Relaxed structures: ScSiSe3

In ScSiSe3, every Se atom was replaced by S or Te. Each began in the structure of ScSiSe3, and the atoms and the lattice relaxed within its symmetry.

ScSiS3 (R-3), relaxed in HSE06+D3 (VASP):
{"group": "R-3", "cell": {"a": 6.189, "c": 19.601}, "sites": [["S", "18f", 0.0005, 0.6651, 0.4177], ["Sc", "6c", 0, 0, 0.1664], ["Si", "6c", 0, 0, 0.4435]]}

ScSiS3 (R-3), relaxed in rev-vdW-DF2 (Quantum ESPRESSO):
{"group": "R-3", "cell": {"a": 6.213, "c": 18.893}, "sites": [["S", "18f", 0.0007, 0.3386, 0.4145], ["Sc", "6c", 0, 0, 0.1662], ["Si", "6c", 0, 0, 0.4409]]}

ScSiS3 (R-3), relaxed in r2SCAN+D3(BJ) (VASP):
{"group": "R-3", "cell": {"a": 6.199, "c": 18.955}, "sites": [["S", "18f", 0.0008, 0.3357, 0.415], ["Sc", "6c", 0, 0, 0.1662], ["Si", "6c", 0, 0, 0.4414]]}

ScSiTe3 (R-3), relaxed in rev-vdW-DF2 (Quantum ESPRESSO):
{"group": "R-3", "cell": {"a": 7.02, "c": 21.244}, "sites": [["Sc", "6c", 0, 0, 0.1663], ["Si", "6c", 0, 0, 0.4459], ["Te", "18f", 0.0009, 0.3476, 0.412]]}

ScSiTe3 (R-3), relaxed in r2SCAN+D3(BJ) (VASP):
{"group": "R-3", "cell": {"a": 7.018, "c": 21.423}, "sites": [["Sc", "6c", 0, 0, 0.1664], ["Si", "6c", 0, 0, 0.4467], ["Te", "18f", 0.0005, 0.3434, 0.4134]]}

ScSiS3 (R-3), held on the lattice of ScSiSe3, relaxed in HSE06+D3 (VASP):
{"group": "R-3", "cell": {"a": 6.473, "c": 20.563}, "sites": [["S", "18f", 0.0007, 0.673, 0.4245], ["Sc", "6c", 0, 0, 0.1663], ["Si", "6c", 0, 0, 0.4462]]}

ScSiS3 (R-3), held on the lattice of ScSiSe3, relaxed in rev-vdW-DF2 (Quantum ESPRESSO):
{"group": "R-3", "cell": {"a": 6.501, "c": 19.889}, "sites": [["S", "18f", 0.0009, 0.3307, 0.4219], ["Sc", "6c", 0, 0, 0.1662], ["Si", "6c", 0, 0, 0.4438]]}

ScSiS3 (R-3), held on the lattice of ScSiSe3, relaxed in r2SCAN+D3(BJ) (VASP):
{"group": "R-3", "cell": {"a": 6.485, "c": 19.925}, "sites": [["S", "18f", 0.0009, 0.3277, 0.4221], ["Sc", "6c", 0, 0, 0.1662], ["Si", "6c", 0, 0, 0.4443]]}
